Relaxed surfaces of Cu2HgSnSe2S2 (C2)

Miller indices refer to the conventional cell with roughly a = 12.7 Å, b = 5.8 Å, c = 5.8 Å, beta = 116.7°. A slab's termination, or an adsorbate's site, needn't be the most stable one. Unless it was free, the lattice is the bulk crystal's, which may come from another functional.

A (100) slab with CO added as an adsorbate (1 C, 4 Cu, 2 Hg, 1 O, 4 S, 4 Se and 2 Sn atoms), relaxed in RPBE with the first 11 atoms held:
18
Lattice="5.8547 0 0 0 5.8793 0 0 0 25.7446" pbc="T T F"
Cu 5.835 0.061 6.999
Se 1.685 4.438 7.042
S 4.256 1.505 7.2
Hg 0.018 3.022 8.691
Sn 2.978 0.065 8.778
S 4.331 4.511 10.34
Se 1.507 1.489 10.419
Cu 2.9 3.201 11.643
Cu 5.828 5.773 11.602
Se 4.435 1.606 12.826
S 1.404 4.463 12.904
Hg 2.946 0.064 14.544
Sn 0.066 3.025 14.45
S 1.356 1.609 16.015
Se 4.493 4.42 16.155
Cu 3.132 2.599 16.993
C 3.701 1.975 18.641
O 4.061 1.667 19.687

A (100) slab with C added as an adsorbate (1 C, 4 Cu, 2 Hg, 4 S, 4 Se and 2 Sn atoms), relaxed in RPBE with the first 11 atoms held:
17
Lattice="5.8547 0 0 0 5.8793 0 0 0 25.7446" pbc="T T F"
Cu 5.835 0.061 6.999
Se 1.685 4.438 7.042
S 4.256 1.505 7.2
Hg 0.018 3.022 8.691
Sn 2.978 0.065 8.778
S 4.331 4.511 10.34
Se 1.507 1.489 10.419
Cu 2.9 3.201 11.643
Cu 5.828 5.773 11.602
Se 4.435 1.606 12.826
S 1.404 4.463 12.904
Sn 0.219 2.961 14.452
Hg 3.375 0.062 14.659
S 1.256 1.437 16.077
C 3.353 4.61 16.352
Cu 2.11 3.323 16.778
Se 4.982 3.92 16.802

A (100) slab with C added as an adsorbate (1 C, 4 Cu, 2 Hg, 4 S, 4 Se and 2 Sn atoms), relaxed in RPBE with the first 11 atoms held:
17
Lattice="5.8547 0 0 0 5.8793 0 0 0 25.7446" pbc="T T F"
Cu 5.835 0.061 6.999
Se 1.685 4.438 7.042
S 4.256 1.505 7.2
Hg 0.018 3.022 8.691
Sn 2.978 0.065 8.778
S 4.331 4.511 10.34
Se 1.507 1.489 10.419
Cu 2.9 3.201 11.643
Cu 5.828 5.773 11.602
Se 4.435 1.606 12.826
S 1.404 4.463 12.904
C 4.679 2.047 14.561
Hg 2.655 5.581 14.904
Sn 0.589 3.143 15.183
Cu 3.577 2.775 15.994
S 1.876 1.511 16.636
Se 4.747 4.735 16.552

A (100) slab (4 Cu, 2 Hg, 4 S, 4 Se and 2 Sn atoms), relaxed in r2SCAN:
16
Lattice="5.7163 0 0 0 5.7303 0 0 0 25.4944" pbc="T T F"
Cu 0.071 0.044 8.279
Se 4.282 1.709 8.263
S 1.474 4.191 8.412
Hg 2.853 0.119 9.88
Sn 0.039 2.967 9.968
S 1.376 1.579 11.494
Se 4.312 4.362 11.571
Cu 5.683 0.29 12.744
Cu 2.825 2.811 12.751
Se 1.454 4.47 13.923
S 4.234 1.523 14
Sn 2.897 0.135 15.527
Hg 5.711 2.983 15.614
S 4.332 4.641 17.083
Se 1.424 1.393 17.232
Cu 2.929 3.058 17.216

A (100) slab with HgSe2Sn beyond the crystal's formula (10 Cu, 6 Hg, 10 S, 12 Se and 6 Sn atoms), relaxed in r2SCAN:
44
Lattice="5.7163 0 0 0 11.4606 0 0 0 31.0995" pbc="T T F"
Se 4.454 7.258 8.31
Cu 0.102 0.167 8.382
Se 4.369 1.884 8.355
S 1.503 10.03 8.468
Sn 0.36 3.338 9.836
Hg 2.898 0.335 9.888
Sn 0.041 8.719 9.88
Hg 3.164 6.179 10.216
S 1.296 1.602 11.51
S 1.281 7.314 11.535
Se 4.281 10.076 11.524
Se 4.273 4.265 11.612
Cu 5.642 0.248 12.69
Cu 5.59 5.952 12.736
Cu 2.794 8.561 12.714
Cu 2.765 2.759 12.752
Se 1.435 4.477 13.937
Se 1.437 10.207 13.926
S 4.215 1.495 13.997
S 4.192 7.266 14.001
Hg 5.63 3.007 15.55
Sn 2.868 5.881 15.548
Hg 5.648 8.737 15.55
Sn 2.868 0.134 15.552
S 4.215 4.519 17.102
S 4.192 10.209 17.099
Se 1.435 1.538 17.162
Se 1.437 7.268 17.174
Cu 2.765 3.255 18.347
Cu 5.59 0.063 18.364
Cu 5.642 5.766 18.409
Cu 2.794 8.913 18.386
Se 4.273 1.749 19.487
S 1.296 4.413 19.589
Se 4.281 7.399 19.575
S 1.281 10.161 19.564
Hg 3.164 11.296 20.883
Hg 2.898 5.679 21.212
Sn 0.041 8.756 21.22
Sn 0.36 2.676 21.264
S 1.503 7.445 22.631
Se 4.369 4.13 22.744
Cu 0.102 5.847 22.718
Se 4.454 10.217 22.79

A (100) slab with Hg2 beyond the crystal's formula (4 Cu, 4 Hg, 4 S, 4 Se and 2 Sn atoms), relaxed in r2SCAN:
18
Lattice="5.7163 0 0 0 5.7303 0 0 0 31.0954" pbc="T T F"
Hg 1.528 1.68 8.784
Cu 2.968 2.775 10.881
Se 1.591 4.562 11.085
S 4.499 1.313 11.214
Hg 0.197 2.918 12.679
Sn 3.095 0.064 12.779
S 4.426 4.382 14.284
Se 1.65 1.453 14.383
Cu 0.158 5.619 15.538
Cu 3.016 3.119 15.557
Se 4.508 1.555 16.712
S 1.568 4.355 16.811
Sn 0.237 2.944 18.317
Hg 3.055 0.089 18.416
S 1.641 1.694 19.881
Se 4.449 4.176 20.011
Cu 0.11 0.232 20.214
Hg 4.386 1.327 22.311

A (100) slab with Cu2Hg2S2Se2 beyond the crystal's formula (10 Cu, 6 Hg, 10 S, 10 Se and 4 Sn atoms), relaxed in r2SCAN:
40
Lattice="5.7163 0 0 0 11.4606 0 0 0 31.0954" pbc="T T F"
Hg 2.831 0.097 8.331
Se 4.616 9.882 8.545
S 1.14 1.706 8.683
Cu 5.661 0.167 9.838
Cu 2.466 2.349 10.347
Cu 3.392 9.004 10.355
Se 1.508 4.439 10.995
S 4.268 7.121 11.141
Se 1.468 10.109 11.232
S 4.264 1.412 11.299
Hg 0.076 3.062 12.686
Sn 2.902 5.799 12.661
Sn 2.915 0.044 12.828
Hg 5.592 8.537 12.754
S 4.228 4.423 14.25
Se 1.436 1.454 14.378
Se 1.503 7.175 14.355
S 4.254 10.116 14.352
Cu 2.845 3.111 15.502
Cu 5.695 5.65 15.501
Cu 2.837 8.817 15.595
Cu 5.703 11.357 15.593
Se 4.294 1.553 16.717
S 1.396 4.352 16.744
Se 4.361 7.293 16.74
S 1.37 10.044 16.845
Sn 0.057 2.963 18.267
Hg 2.733 5.931 18.341
Sn 0.044 8.668 18.435
Hg 2.934 11.405 18.409
S 1.405 1.595 19.797
Se 4.326 4.359 19.864
S 1.41 7.347 19.955
Se 4.366 10.029 20.101
Cu 5.324 0.658 20.749
Cu 0.534 5.464 20.74
Cu 2.803 2.84 21.258
S 3.998 1.301 22.412
Se 1.758 4.586 22.55
Hg 5.689 2.91 22.764

A (100) slab with HgS2Se2Sn beyond the crystal's formula (6 Cu, 4 Hg, 8 S, 8 Se and 4 Sn atoms), relaxed in r2SCAN:
30
Lattice="5.7163 0 0 0 11.4606 0 0 0 25.4944" pbc="T T F"
Se 4.299 1.748 8.334
Se 4.398 7.425 8.299
Cu 0.064 0.06 8.378
S 1.363 4.255 8.43
S 1.467 9.934 8.504
Hg 2.869 5.823 9.546
Hg 2.868 0.14 9.867
Sn 0.077 3.054 9.988
Sn 0.031 8.637 9.998
S 1.381 1.601 11.522
Se 4.269 4.419 11.547
S 1.411 7.261 11.498
Se 4.318 10.104 11.601
Cu 5.712 5.976 12.729
Cu 2.829 8.533 12.726
Cu 5.687 0.299 12.768
Cu 2.853 2.856 12.765
Se 1.411 4.413 13.947
Se 1.46 10.189 13.893
S 4.269 1.572 13.996
S 4.239 7.231 13.972
Sn 2.889 0.195 15.496
Sn 2.935 5.778 15.506
Hg 0.01 8.692 15.627
Hg 0.011 3.009 15.948
S 4.325 10.359 16.991
S 4.222 4.577 17.065
Cu 2.922 8.772 17.116
Se 1.54 1.407 17.196
Se 1.441 7.084 17.161
